Relaxed structures from a DFT study of gaseous HfCl3(NSi2H6); name: trichloro(disilylamido)hafnium

They can include metastable forms and fragments. An ion may have rearranged or come apart. Learned potentials proposed many of the starting structures.

The cation of HfCl3(NSi2H6) (3 Cl, 6 H, 1 Hf, 1 N and 2 Si atoms, charge +1, doublet), relaxed in ωB97X-D3(BJ):
13
pbc="F F F"
Hf -1.784 0.735 -0.601
Cl -2.113 -0.389 -2.572
Cl -1.412 2.989 -0.81
Cl -3.128 0.124 1.154
Si 1.574 1.032 0.299
N 0.135 -0.021 0.037
Si 0.258 -1.797 0.318
H 1.777 1.666 -1.022
H 2.685 0.165 0.733
H 1.109 1.986 1.332
H 0.672 -1.906 1.734
H -1.077 -2.36 0.036
H 1.305 -2.225 -0.637

The anion of HfCl3(NSi2H6) (3 Cl, 6 H, 1 Hf, 1 N and 2 Si atoms, charge -1, doublet), relaxed in ωB97X-D3(BJ):
13
pbc="F F F"
Hf -1.663 0.979 0.267
Cl -3.055 -0.853 -0.497
Cl -2.95 2.797 -0.705
Cl -0.786 2.203 2.173
Si 1.261 -0.322 1.293
N 0.147 -0.05 0.027
Si 0.449 -0.705 -1.518
H 0.621 -0.706 2.581
H 2.161 0.836 1.558
H 2.159 -1.465 0.913
H 1.843 -0.417 -1.988
H -0.478 -0.108 -2.521
H 0.292 -2.188 -1.583

The neutral form of HfCl2(NSi2H6) (2 Cl, 6 H, 1 Hf, 1 N and 2 Si atoms, doublet), relaxed in ωB97X-D3(BJ):
12
pbc="F F F"
Hf -1.563 1.006 0.633
Cl -2.236 2.881 -0.605
Cl -2.662 0.247 2.561
Si 0.178 -0.32 -1.717
N 0.04 -0.029 -0.019
Si 1.179 -0.549 1.172
H 0.173 -1.773 -2.015
H 1.417 0.28 -2.269
H -1.005 0.315 -2.355
H 1.303 -2.027 1.196
H 0.66 -0.076 2.484
H 2.517 0.044 0.934

The cation of HfCl2(NSi2H6) (2 Cl, 6 H, 1 Hf, 1 N and 2 Si atoms, charge +1, singlet), relaxed in ωB97X-D3(BJ):
12
pbc="F F F"
Hf -1.123 0.694 0.456
Cl -1.084 2.988 0.347
Cl -2.894 -0.536 1.25
Si 0.032 -0.492 -1.819
N 0.527 -0.333 -0.211
Si 1.358 -0.368 1.258
H -0.386 -1.831 -2.253
H 0.736 0.329 -2.812
H -1.337 0.283 -1.566
H 1.427 -1.661 1.95
H 0.208 0.426 2.026
H 2.536 0.501 1.373

The anion of HfCl2(NSi2H6) (2 Cl, 6 H, 1 Hf, 1 N and 2 Si atoms, charge -1, singlet), relaxed in ωB97X-D3(BJ):
12
pbc="F F F"
Hf -1.591 1.02 0.643
Cl -1.637 3.376 0.192
Cl -3.311 -0.189 1.801
Si -0.092 -0.689 -1.586
N 0.018 -0.026 -0.004
Si 1.349 -0.122 1.08
H -1.161 -1.71 -1.764
H 1.198 -1.403 -1.861
H -0.242 0.307 -2.682
H 2.425 -0.909 0.394
H 1.074 -0.84 2.355
H 1.97 1.184 1.431
